Relaxed structures from a DFT study of a vacancy of Se in free-standing monolayer WSe2 (2H) under 2% biaxial tension

They can include metastable forms and reference structures, such as a clean host or a free molecule. Learned potentials proposed many of the starting structures, and made any amorphous part.

A slab (Se71W36, charge +2), relaxed in r2SCAN+rVV10:
107
Lattice="20.191 0 0 -10.0955 17.4859 0 0 0 19" pbc="T T F"
Se -0.003 1.941 7.746
Se 3.335 1.971 7.908
Se 13.47 1.956 7.946
Se 16.853 1.965 7.889
Se -1.692 4.83 7.896
Se 1.693 4.817 7.908
Se 15.138 4.855 7.944
Se -3.362 7.758 7.946
Se -0.007 7.761 7.93
Se -6.74 13.609 7.947
Se 3.37 13.607 7.947
Se 6.747 13.601 7.946
Se 10.091 13.597 7.945
Se -8.441 16.52 7.897
Se -5.061 16.513 7.931
Se 1.69 16.515 7.947
Se 5.052 16.517 7.93
Se 8.446 16.527 7.889
Se 6.726 1.946 7.95
Se 10.09 1.945 7.961
Se 5.038 4.851 7.95
Se 8.411 4.865 7.967
Se 11.784 4.855 7.963
Se 3.366 7.766 7.95
Se 6.737 7.766 7.968
Se 10.09 7.768 7.971
Se 13.46 7.776 7.964
Se -5.059 10.68 7.96
Se -1.686 10.688 7.95
Se 1.69 10.679 7.951
Se 5.047 10.68 7.962
Se 8.415 10.692 7.964
Se 11.782 10.683 7.965
Se -3.365 13.596 7.95
Se -0.006 13.597 7.95
Se -1.685 16.524 7.951
W 3.327 0.03 9.541
W 16.865 0.022 9.535
W 0.004 0.126 9.481
W 1.549 2.837 9.504
W -1.572 2.855 9.481
W 0.007 5.781 9.541
W 13.474 0.017 9.582
W 5.032 2.904 9.584
W 8.402 2.926 9.603
W 11.779 2.907 9.601
W 15.185 2.91 9.575
W 3.349 5.82 9.584
W 6.707 5.814 9.608
W 10.108 5.819 9.611
W 13.469 5.834 9.602
W 16.83 5.798 9.578
W -5.03 8.729 9.602
W -1.681 8.739 9.586
W 1.666 8.72 9.586
W 5.053 8.728 9.603
W 11.77 8.738 9.611
W 8.411 8.758 9.612
W -3.378 11.65 9.596
W 0.01 11.646 9.591
W -6.734 11.68 9.602
W 3.366 11.672 9.596
W 6.724 11.661 9.602
W 10.105 11.661 9.603
W -5.051 14.575 9.586
W -1.687 14.586 9.591
W 1.677 14.569 9.59
W 5.07 14.575 9.583
W 8.43 14.609 9.576
W 11.754 14.59 9.578
W -3.394 17.483 9.586
W 0.013 17.479 9.595
Se 3.246 1.946 11.18
Se 6.704 1.934 11.235
Se 10.092 1.937 11.24
Se 13.497 1.947 11.229
Se 16.95 1.942 11.175
Se -1.628 4.756 11.174
Se 1.626 4.753 11.18
Se 5.015 4.838 11.237
Se 11.794 4.847 11.25
Se 15.164 4.838 11.233
Se 8.406 4.858 11.25
Se -3.342 7.739 11.233
Se -0.009 7.721 11.211
Se 3.344 7.753 11.234
Se 13.47 7.772 11.248
Se -5.053 10.683 11.242
Se -1.682 10.679 11.233
Se 1.686 10.671 11.232
Se 5.041 10.686 11.241
Se 11.784 10.693 11.249
Se -6.747 13.636 11.234
Se -3.37 13.604 11.233
Se -0.005 13.597 11.232
Se 3.376 13.617 11.232
Se 6.752 13.63 11.23
Se 10.09 13.627 11.233
Se -5.096 16.532 11.212
Se -1.694 16.525 11.232
Se 1.703 16.515 11.232
Se 5.091 16.539 11.203
Se -8.473 16.613 11.174
Se 8.475 16.622 11.175
Se 6.727 7.765 11.25
Se 10.091 7.768 11.254
Se 8.412 10.704 11.251

A slab (Se71W36, charge +1, net moment 1 μB), relaxed in r2SCAN+rVV10:
107
Lattice="20.191 0 0 -10.0955 17.4859 0 0 0 19" pbc="T T F"
Se -0.002 1.941 7.746
Se 6.725 1.947 7.949
Se 3.338 1.969 7.905
Se 13.469 1.953 7.947
Se 16.852 1.966 7.893
Se -1.692 4.827 7.898
Se 1.691 4.82 7.904
Se 5.044 4.854 7.948
Se 15.14 4.856 7.945
Se -3.365 7.76 7.947
Se -0.004 7.763 7.93
Se 3.367 7.764 7.949
Se -6.74 13.605 7.948
Se 3.369 13.603 7.948
Se 6.744 13.601 7.947
Se 10.094 13.597 7.945
Se -8.443 16.52 7.898
Se -5.057 16.515 7.931
Se 1.687 16.516 7.948
Se 5.052 16.516 7.93
Se 8.446 16.524 7.893
Se 10.093 1.946 7.961
Se 8.412 4.861 7.966
Se 11.781 4.856 7.963
Se 6.734 7.768 7.966
Se 10.092 7.769 7.97
Se 13.46 7.773 7.964
Se -5.055 10.681 7.96
Se -1.686 10.685 7.95
Se 1.688 10.68 7.95
Se 5.049 10.681 7.961
Se 8.414 10.688 7.963
Se 11.78 10.683 7.965
Se -3.367 13.597 7.951
Se -0.003 13.598 7.951
Se -1.685 16.521 7.951
W 3.327 0.025 9.54
W 16.865 0.023 9.536
W 0.001 0.13 9.484
W -1.569 2.85 9.484
W 1.556 2.841 9.497
W 0.003 5.783 9.539
W 6.71 0.002 9.586
W 13.474 0.01 9.583
W 5.026 2.91 9.582
W 8.403 2.918 9.602
W 11.784 2.91 9.601
W 15.178 2.913 9.576
W 3.351 5.811 9.581
W 6.715 5.82 9.605
W 10.101 5.823 9.61
W 13.468 5.828 9.602
W 16.835 5.801 9.578
W -5.037 8.733 9.601
W -1.681 8.732 9.585
W 1.674 8.724 9.585
W 5.047 8.731 9.602
W 8.411 8.75 9.61
W 11.775 8.741 9.61
W 0.005 11.649 9.591
W -6.733 11.671 9.602
W -3.372 11.653 9.596
W 3.366 11.663 9.595
W 6.73 11.664 9.601
W 10.099 11.663 9.603
W -5.056 14.578 9.586
W -1.687 14.579 9.592
W 1.683 14.571 9.591
W 5.064 14.577 9.583
W 8.429 14.601 9.577
W 11.76 14.592 9.578
W 0.006 17.483 9.595
Se 3.248 1.945 11.177
Se 6.701 1.938 11.233
Se 10.094 1.938 11.241
Se 13.496 1.944 11.23
Se 16.948 1.943 11.175
Se -1.627 4.756 11.173
Se 1.626 4.754 11.177
Se 5.019 4.84 11.235
Se 11.79 4.849 11.249
Se 15.166 4.84 11.233
Se 8.406 4.854 11.249
Se -3.345 7.741 11.232
Se -0.004 7.721 11.209
Se 3.346 7.748 11.233
Se 6.725 7.766 11.249
Se 13.47 7.769 11.248
Se -5.049 10.684 11.242
Se -1.681 10.676 11.232
Se 1.684 10.672 11.231
Se 5.043 10.686 11.24
Se 8.412 10.699 11.249
Se 11.781 10.694 11.248
Se -6.746 13.632 11.233
Se -3.372 13.605 11.232
Se -0.002 13.598 11.232
Se 3.375 13.612 11.232
Se 6.749 13.629 11.23
Se 10.093 13.627 11.233
Se -5.093 16.535 11.21
Se -1.694 16.522 11.232
Se 1.699 16.516 11.232
Se 5.09 16.538 11.204
Se -8.473 16.612 11.174
Se 8.474 16.619 11.174
Se 10.093 7.769 11.254

A slab (Se71W36), relaxed in r2SCAN+rVV10:
107
Lattice="20.191 0 0 -10.0955 17.4859 0 0 0 19" pbc="T T F"
Se 0.003 1.941 7.743
Se 3.343 1.965 7.898
Se 16.85 1.967 7.897
Se -1.693 4.825 7.897
Se 1.69 4.822 7.899
Se 5.049 4.856 7.947
Se 15.14 4.858 7.947
Se 0 7.765 7.93
Se 10.096 13.598 7.947
Se -8.444 16.522 7.898
Se -5.052 16.516 7.932
Se 5.053 16.517 7.93
Se 8.447 16.523 7.898
Se 6.723 1.949 7.951
Se 10.096 1.947 7.963
Se 13.469 1.95 7.95
Se 8.413 4.858 7.968
Se 11.777 4.858 7.968
Se -3.368 7.761 7.95
Se 3.367 7.759 7.95
Se 6.731 7.77 7.968
Se 10.095 7.771 7.973
Se 13.458 7.771 7.968
Se -5.052 10.682 7.963
Se -1.685 10.682 7.953
Se 1.686 10.681 7.952
Se 5.052 10.682 7.962
Se 8.414 10.684 7.968
Se 11.777 10.684 7.969
Se -6.74 13.603 7.951
Se -3.369 13.598 7.953
Se 0.001 13.599 7.953
Se 3.37 13.599 7.952
Se 6.741 13.603 7.951
Se -1.683 16.517 7.953
Se 1.685 16.517 7.953
W 3.327 0.021 9.537
W 16.864 0.022 9.535
W 0.001 0.133 9.484
W -1.566 2.847 9.482
W 1.568 2.844 9.485
W -0.001 5.783 9.535
W 6.716 0.004 9.586
W 10.096 0.001 9.597
W 13.477 0.005 9.585
W 5.017 2.915 9.578
W 8.404 2.911 9.604
W 11.788 2.912 9.604
W 15.174 2.916 9.577
W 3.35 5.798 9.578
W 6.721 5.823 9.605
W 10.095 5.827 9.614
W 13.468 5.823 9.605
W 16.838 5.801 9.577
W -5.042 8.735 9.604
W -1.679 8.726 9.585
W 1.679 8.725 9.585
W 5.04 8.735 9.603
W 8.411 8.743 9.613
W 11.778 8.743 9.614
W -6.733 11.665 9.604
W -3.367 11.655 9.597
W 0.001 11.652 9.593
W 3.367 11.655 9.597
W 6.733 11.666 9.603
W 10.095 11.666 9.605
W -5.059 14.581 9.586
W -1.685 14.572 9.593
W 1.687 14.573 9.593
W 5.06 14.582 9.585
W 8.431 14.597 9.578
W 11.761 14.597 9.578
Se 3.248 1.943 11.174
Se 6.696 1.941 11.23
Se 10.096 1.94 11.242
Se 13.497 1.941 11.23
Se 16.946 1.944 11.172
Se -1.626 4.752 11.172
Se 1.623 4.751 11.172
Se 5.022 4.841 11.233
Se 15.168 4.842 11.233
Se 8.404 4.851 11.249
Se 11.786 4.851 11.249
Se -3.346 7.741 11.23
Se 0 7.719 11.206
Se 3.345 7.74 11.23
Se 6.72 7.766 11.249
Se 13.469 7.767 11.25
Se -5.046 10.686 11.243
Se -1.68 10.671 11.231
Se 1.681 10.671 11.231
Se 5.046 10.686 11.242
Se 8.411 10.696 11.249
Se 11.779 10.695 11.249
Se -6.747 13.63 11.23
Se -3.375 13.607 11.232
Se 0.001 13.599 11.233
Se 3.376 13.608 11.231
Se 6.747 13.631 11.23
Se 10.096 13.629 11.234
Se -5.091 16.538 11.207
Se -1.694 16.518 11.232
Se 1.696 16.518 11.231
Se 5.093 16.54 11.206
Se -8.473 16.615 11.173
Se 8.474 16.617 11.172
Se 10.095 7.771 11.257

A slab (Se71W36), relaxed in HSE06:
107
Lattice="20.1177 0 0 -10.0589 17.4225 0 0 0 19" pbc="T T F"
Se 0.001 1.936 7.754
Se 6.698 1.943 7.949
Se 13.421 1.943 7.949
Se 3.329 1.961 7.897
Se 16.79 1.961 7.898
Se -1.686 4.805 7.898
Se 1.687 4.805 7.898
Se 5.032 4.84 7.946
Se 15.087 4.84 7.946
Se -3.355 7.731 7.949
Se 0.001 7.736 7.93
Se 3.356 7.731 7.949
Se -3.357 13.55 7.95
Se 3.358 13.55 7.95
Se 10.059 13.548 7.946
Se -6.717 13.554 7.949
Se 6.718 13.554 7.949
Se -8.417 16.463 7.898
Se -5.034 16.457 7.929
Se -1.678 16.458 7.95
Se 5.035 16.457 7.93
Se 8.417 16.463 7.898
Se 10.06 1.941 7.96
Se 8.383 4.841 7.965
Se 11.736 4.841 7.965
Se 6.708 7.742 7.965
Se 10.06 7.743 7.969
Se 13.411 7.742 7.965
Se -5.034 10.644 7.96
Se -1.679 10.643 7.95
Se 1.68 10.643 7.95
Se 5.035 10.644 7.96
Se 8.384 10.646 7.965
Se 11.735 10.646 7.965
Se 0.001 13.55 7.95
Se 1.679 16.458 7.95
W 3.315 0.022 9.533
W 16.804 0.022 9.533
W 0 0.128 9.483
W -1.565 2.839 9.483
W 1.566 2.839 9.483
W 0.001 5.762 9.533
W 6.691 0.005 9.579
W 10.059 0.002 9.591
W 13.428 0.005 9.58
W 4.999 2.906 9.573
W 8.374 2.902 9.597
W 11.745 2.902 9.597
W 15.12 2.906 9.574
W 3.34 5.779 9.574
W 6.699 5.803 9.599
W 10.06 5.806 9.606
W 13.42 5.803 9.599
W 16.779 5.779 9.574
W -5.023 8.704 9.597
W -1.673 8.695 9.58
W 1.674 8.695 9.58
W 5.024 8.704 9.597
W 8.382 8.711 9.606
W 11.737 8.711 9.606
W -6.709 11.623 9.597
W -3.354 11.613 9.591
W 0.001 11.61 9.586
W 3.355 11.613 9.591
W 6.71 11.623 9.597
W 10.059 11.624 9.599
W -5.041 14.529 9.579
W -1.68 14.52 9.586
W 1.681 14.52 9.586
W 5.042 14.529 9.58
W 8.401 14.544 9.574
W 11.718 14.544 9.574
Se 3.238 1.936 11.167
Se 6.672 1.934 11.221
Se 10.059 1.934 11.232
Se 13.446 1.934 11.222
Se 16.881 1.936 11.168
Se -1.619 4.738 11.168
Se 1.62 4.739 11.168
Se 5.007 4.825 11.225
Se 8.375 4.834 11.239
Se 11.744 4.834 11.24
Se 15.113 4.825 11.226
Se -3.334 7.714 11.222
Se 0.001 7.693 11.198
Se 3.336 7.714 11.221
Se 6.698 7.739 11.239
Se 10.059 7.743 11.246
Se 13.421 7.739 11.24
Se -5.027 10.648 11.232
Se -1.674 10.634 11.222
Se 1.675 10.634 11.222
Se 5.028 10.648 11.232
Se 8.382 10.656 11.239
Se 11.737 10.656 11.239
Se -6.722 13.581 11.221
Se -3.363 13.559 11.221
Se 0 13.55 11.223
Se 3.364 13.559 11.222
Se 6.723 13.58 11.221
Se 10.059 13.578 11.225
Se -5.072 16.479 11.198
Se -1.688 16.459 11.221
Se 1.689 16.459 11.222
Se 5.073 16.479 11.198
Se -8.44 16.554 11.167
Se 8.442 16.554 11.167

A slab (Se71W36, charge -1, net moment 1 μB), relaxed in r2SCAN+rVV10:
107
Lattice="20.191 0 0 -10.0955 17.4859 0 0 0 19" pbc="T T F"
Se -0.028 1.94 7.747
Se 13.458 1.946 7.943
Se 3.334 1.959 7.903
Se 16.819 1.95 7.875
Se 1.679 4.803 7.916
Se -1.699 4.881 7.856
Se 15.132 4.863 7.931
Se -3.372 7.778 7.937
Se 0.004 7.774 7.927
Se -1.679 10.687 7.948
Se -6.732 13.596 7.941
Se -3.36 13.597 7.946
Se 10.095 13.597 7.943
Se -8.412 16.498 7.869
Se -5.036 16.509 7.919
Se 5.057 16.516 7.934
Se 8.445 16.528 7.902
Se 6.717 1.948 7.951
Se 10.09 1.946 7.962
Se 5.037 4.851 7.955
Se 8.402 4.856 7.972
Se 11.768 4.858 7.964
Se 3.362 7.753 7.957
Se 6.722 7.766 7.976
Se 10.086 7.77 7.974
Se 13.453 7.775 7.959
Se -5.051 10.686 7.954
Se 1.689 10.684 7.957
Se 5.05 10.681 7.971
Se 8.409 10.684 7.972
Se 11.774 10.685 7.963
Se 0.007 13.6 7.954
Se 3.373 13.599 7.959
Se 6.739 13.605 7.953
Se -1.677 16.516 7.95
Se 1.687 16.515 7.954
W -1.616 2.929 9.434
W 3.345 -0.002 9.527
W 16.86 0.026 9.537
W 0.09 0.107 9.465
W 1.547 2.789 9.504
W -0.016 5.797 9.532
W 6.722 -0.001 9.581
W 10.098 -0.001 9.597
W 13.476 0.004 9.584
W 5.01 2.906 9.58
W 8.399 2.908 9.604
W 11.783 2.911 9.599
W 15.164 2.918 9.558
W -3.356 5.817 9.556
W 3.341 5.794 9.583
W 6.712 5.817 9.61
W 10.089 5.825 9.612
W 13.463 5.828 9.593
W -5.045 8.741 9.593
W -1.68 8.734 9.578
W 1.677 8.73 9.588
W 5.034 8.732 9.611
W 8.406 8.742 9.616
W 11.775 8.744 9.608
W -6.731 11.663 9.596
W -3.363 11.656 9.59
W 0.002 11.655 9.593
W 3.367 11.657 9.604
W 6.731 11.668 9.608
W 10.097 11.666 9.602
W -8.417 14.594 9.566
W -5.05 14.576 9.576
W -1.681 14.571 9.59
W 1.688 14.573 9.596
W 5.061 14.584 9.59
W 8.433 14.597 9.571
Se 16.945 1.971 11.148
Se 8.511 16.631 11.149
Se 3.244 1.914 11.182
Se 6.691 1.934 11.229
Se 10.095 1.94 11.24
Se 13.497 1.946 11.222
Se 1.603 4.73 11.168
Se -1.643 4.78 11.167
Se 5.009 4.832 11.236
Se 8.399 4.847 11.25
Se 15.167 4.846 11.212
Se 11.786 4.852 11.242
Se -3.352 7.747 11.217
Se -0.006 7.726 11.204
Se 3.337 7.735 11.236
Se 13.468 7.768 11.239
Se -5.045 10.687 11.234
Se -1.681 10.673 11.228
Se 1.679 10.674 11.235
Se 5.045 10.686 11.247
Se 8.413 10.697 11.249
Se 11.78 10.696 11.243
Se -6.74 13.627 11.221
Se -3.371 13.605 11.226
Se 0.002 13.6 11.234
Se 3.378 13.611 11.236
Se 6.753 13.638 11.232
Se 10.101 13.634 11.224
Se -5.078 16.528 11.201
Se -1.691 16.516 11.229
Se 1.698 16.521 11.232
Se 5.096 16.544 11.208
Se -8.437 16.598 11.184
Se 6.716 7.763 11.253
Se 10.093 7.77 11.254

A slab (Se71W36, charge -1, net moment 1 μB), relaxed in HSE06:
107
Lattice="20.1177 0 0 -10.0589 17.4225 0 0 0 19" pbc="T T F"
Se -0.022 1.923 7.758
Se 13.415 1.94 7.946
Se 16.772 1.947 7.889
Se 3.315 1.956 7.91
Se 1.675 4.794 7.91
Se 15.083 4.844 7.936
Se -1.691 4.862 7.86
Se -3.357 7.748 7.938
Se 0.004 7.752 7.922
Se -1.674 10.651 7.945
Se -6.704 13.545 7.939
Se 10.06 13.544 7.937
Se -3.347 13.55 7.945
Se 6.713 13.551 7.946
Se -8.37 16.431 7.862
Se -5.02 16.453 7.924
Se 5.038 16.459 7.934
Se 8.399 16.456 7.891
Se 6.691 1.942 7.953
Se 10.055 1.94 7.963
Se 5.021 4.834 7.953
Se 8.374 4.838 7.969
Se 11.73 4.839 7.963
Se 3.352 7.727 7.952
Se 6.701 7.737 7.969
Se 10.054 7.74 7.969
Se 13.408 7.744 7.958
Se -5.03 10.647 7.952
Se 1.683 10.649 7.951
Se 5.032 10.641 7.963
Se 8.38 10.643 7.964
Se 11.735 10.643 7.958
Se 0.006 13.554 7.952
Se 3.36 13.552 7.954
Se -1.672 16.459 7.951
Se 1.681 16.459 7.954
W 0.072 0.067 9.447
W -1.585 2.932 9.444
W 3.329 0.001 9.529
W 16.799 0.02 9.537
W 1.532 2.817 9.501
W -0.011 5.785 9.525
W 6.697 0.001 9.58
W 10.062 0.001 9.594
W 13.428 0.005 9.582
W 4.992 2.9 9.578
W 8.369 2.899 9.6
W 11.743 2.901 9.596
W 15.113 2.909 9.561
W -3.339 5.797 9.558
W 3.33 5.776 9.578
W 6.691 5.799 9.603
W 10.055 5.804 9.606
W 13.417 5.807 9.591
W -5.025 8.71 9.589
W -1.673 8.706 9.572
W 1.673 8.702 9.579
W 5.019 8.701 9.6
W 8.378 8.709 9.606
W 11.735 8.711 9.601
W -6.705 11.619 9.589
W -3.35 11.616 9.585
W 0.003 11.615 9.586
W 3.356 11.616 9.594
W 6.708 11.623 9.597
W 10.062 11.62 9.591
W -8.384 14.536 9.559
W -5.031 14.523 9.573
W -1.675 14.52 9.586
W 1.683 14.522 9.59
W 5.042 14.53 9.582
W 8.4 14.537 9.562
Se 16.894 1.966 11.142
Se 8.473 16.552 11.143
Se 3.225 1.919 11.17
Se 6.667 1.93 11.223
Se 10.059 1.934 11.233
Se 13.45 1.939 11.218
Se 1.596 4.734 11.168
Se -1.626 4.775 11.17
Se 4.994 4.819 11.228
Se 8.371 4.832 11.24
Se 11.745 4.836 11.235
Se 15.115 4.83 11.209
Se -3.337 7.722 11.211
Se -0.003 7.705 11.194
Se 3.328 7.712 11.223
Se 6.694 7.737 11.241
Se 10.058 7.743 11.242
Se 13.421 7.741 11.232
Se -5.025 10.649 11.225
Se -1.673 10.638 11.218
Se 1.675 10.638 11.223
Se 5.028 10.647 11.233
Se 8.384 10.657 11.235
Se 11.738 10.656 11.232
Se -6.716 13.574 11.211
Se -3.359 13.557 11.219
Se 0.003 13.552 11.225
Se 3.366 13.561 11.225
Se 6.728 13.582 11.219
Se 10.064 13.578 11.21
Se -8.413 16.529 11.173
Se -5.062 16.47 11.196
Se -1.685 16.457 11.223
Se 1.692 16.461 11.225
Se 5.076 16.481 11.202

A slab (Se71W36, charge -2), relaxed in r2SCAN+rVV10:
107
Lattice="20.191 0 0 -10.0955 17.4859 0 0 0 19" pbc="T T F"
Se -0.035 1.965 7.734
Se 3.373 1.942 7.904
Se 13.446 1.946 7.946
Se 16.782 1.954 7.859
Se -1.713 4.879 7.865
Se 15.119 4.871 7.932
Se -3.374 7.78 7.945
Se 0.004 7.761 7.938
Se -8.407 16.508 7.9
Se -5.018 16.497 7.928
Se 5.054 16.513 7.935
Se 6.727 1.945 7.962
Se 10.091 1.945 7.971
Se 1.678 4.773 7.953
Se 5.033 4.85 7.972
Se 8.4 4.859 7.984
Se 11.762 4.862 7.972
Se 3.357 7.752 7.969
Se 6.719 7.771 7.993
Se 10.083 7.779 7.99
Se 13.449 7.783 7.973
Se -5.051 10.688 7.971
Se -1.677 10.68 7.96
Se 1.689 10.677 7.972
Se 5.051 10.685 7.988
Se 8.408 10.697 7.994
Se 11.77 10.697 7.984
Se -6.733 13.602 7.962
Se -3.354 13.59 7.958
Se 0.01 13.593 7.964
Se 3.374 13.597 7.972
Se 6.745 13.619 7.969
Se 10.095 13.619 7.973
Se -1.669 16.509 7.959
Se 1.688 16.511 7.959
Se 8.487 16.57 7.96
W -1.669 2.891 9.405
W 16.826 0.059 9.541
W 0.185 0.205 9.522
W 1.595 2.671 9.52
W -0.039 5.79 9.542
W -6.716 17.474 9.545
W 13.473 0.001 9.588
W 5.024 2.896 9.593
W 8.403 2.907 9.614
W 11.781 2.912 9.606
W 15.148 2.922 9.559
W 3.339 5.798 9.593
W 6.711 5.819 9.624
W 10.087 5.829 9.623
W 13.455 5.832 9.601
W 16.821 5.82 9.558
W -5.043 8.741 9.606
W -1.679 8.727 9.589
W 1.675 8.723 9.603
W 5.027 8.735 9.626
W 8.403 8.748 9.632
W 11.774 8.752 9.623
W 0.003 11.65 9.606
W -6.728 11.668 9.614
W -3.358 11.651 9.604
W 3.365 11.656 9.617
W 6.727 11.681 9.626
W 10.095 11.68 9.624
W -8.408 14.605 9.593
W -5.038 14.57 9.592
W -1.674 14.565 9.601
W 1.688 14.572 9.606
W 5.06 14.588 9.603
W 8.427 14.614 9.593
W -3.36 17.479 9.591
W 0.008 17.482 9.604
Se 8.525 16.685 11.145
Se 3.291 1.885 11.226
Se 6.705 1.929 11.241
Se 10.098 1.938 11.247
Se 13.493 1.944 11.228
Se 16.926 1.978 11.166
Se -1.662 4.741 11.157
Se 1.599 4.68 11.152
Se 5.005 4.831 11.246
Se 15.158 4.849 11.215
Se -3.35 7.74 11.23
Se -0.01 7.71 11.216
Se 13.467 7.77 11.25
Se -5.041 10.685 11.248
Se -1.678 10.664 11.24
Se 1.677 10.668 11.248
Se -6.731 13.629 11.24
Se -3.361 13.598 11.239
Se 0.006 13.596 11.245
Se 3.376 13.612 11.248
Se 10.097 13.654 11.245
Se -5.053 16.517 11.218
Se -1.68 16.511 11.239
Se 1.701 16.52 11.24
Se -8.397 16.606 11.232
Se 5.091 16.551 11.218
Se 8.399 4.847 11.26
Se 11.782 4.853 11.25
Se 3.332 7.731 11.253
Se 6.712 7.766 11.265
Se 10.092 7.774 11.265
Se 5.042 10.69 11.263
Se 8.409 10.706 11.265
Se 11.78 10.703 11.261
Se 6.749 13.652 11.253

A slab (Se71W36, charge -2, net moment 2 μB), relaxed in r2SCAN+rVV10:
107
Lattice="20.191 0 0 -10.0955 17.4859 0 0 0 19" pbc="T T F"
Se -0.004 1.95 7.764
Se 3.379 1.941 7.862
Se 6.73 1.943 7.936
Se 10.096 1.943 7.949
Se 13.46 1.943 7.934
Se 16.811 1.941 7.861
Se -1.688 4.865 7.865
Se 1.685 4.856 7.871
Se 5.047 4.857 7.931
Se 15.142 4.858 7.929
Se -3.365 7.771 7.935
Se 0.001 7.776 7.918
Se 3.365 7.768 7.936
Se -1.682 10.687 7.941
Se 1.684 10.687 7.942
Se -6.733 13.602 7.937
Se -3.361 13.596 7.941
Se 0.001 13.598 7.943
Se 3.363 13.596 7.942
Se 6.734 13.603 7.937
Se 10.096 13.603 7.934
Se -8.412 16.512 7.87
Se -5.039 16.508 7.916
Se -1.678 16.512 7.94
Se 1.68 16.512 7.94
Se 5.041 16.509 7.917
Se 8.416 16.515 7.874
Se 8.412 4.857 7.953
Se 11.778 4.857 7.952
Se 6.73 7.772 7.954
Se 10.095 7.772 7.959
Se 13.461 7.772 7.953
Se -5.049 10.686 7.951
Se 5.05 10.685 7.952
Se 8.413 10.687 7.955
Se 11.778 10.687 7.954
W 0.009 0.079 9.449
W -1.646 2.881 9.438
W 1.641 2.862 9.443
W 3.35 0.013 9.521
W 16.842 0.016 9.522
W -0.003 5.803 9.524
W 5.021 2.906 9.555
W 8.407 2.91 9.587
W 11.784 2.91 9.586
W 15.168 2.907 9.553
W -3.347 5.81 9.553
W 3.346 5.808 9.555
W 6.721 5.823 9.586
W 10.095 5.826 9.596
W 13.469 5.824 9.584
W -5.041 8.739 9.587
W -1.676 8.737 9.571
W 1.677 8.736 9.572
W 5.04 8.738 9.589
W 8.411 8.744 9.597
W 11.78 8.744 9.596
W -6.73 11.666 9.588
W -3.362 11.657 9.585
W 0.001 11.655 9.583
W 3.363 11.657 9.586
W 6.731 11.666 9.589
W 10.095 11.669 9.587
W -8.42 14.601 9.557
W -5.046 14.578 9.57
W -1.682 14.571 9.582
W 1.684 14.571 9.582
W 5.049 14.578 9.571
W 8.421 14.601 9.557
W -3.37 17.48 9.569
W 0.001 17.482 9.584
W 3.372 17.481 9.57
Se 1.628 4.749 11.148
Se 3.263 1.938 11.16
Se 6.698 1.938 11.21
Se 10.096 1.939 11.225
Se 13.494 1.939 11.21
Se 16.93 1.944 11.157
Se -1.633 4.757 11.152
Se 5.016 4.838 11.204
Se 15.174 4.839 11.203
Se 8.403 4.851 11.229
Se 11.789 4.851 11.228
Se -3.345 7.743 11.211
Se 0 7.729 11.192
Se 3.345 7.741 11.212
Se 6.72 7.765 11.23
Se 10.096 7.771 11.236
Se 13.471 7.765 11.229
Se -5.045 10.687 11.226
Se -1.679 10.674 11.22
Se 1.68 10.674 11.221
Se 5.045 10.687 11.227
Se 8.413 10.698 11.231
Se 11.778 10.698 11.23
Se -6.743 13.632 11.212
Se -3.371 13.606 11.22
Se 0.001 13.599 11.223
Se 3.372 13.606 11.22
Se 6.745 13.633 11.213
Se 10.096 13.639 11.206
Se -5.08 16.533 11.19
Se -1.691 16.516 11.219
Se 1.693 16.516 11.219
Se 5.082 16.534 11.191
Se -8.465 16.615 11.156
Se 8.473 16.618 11.152
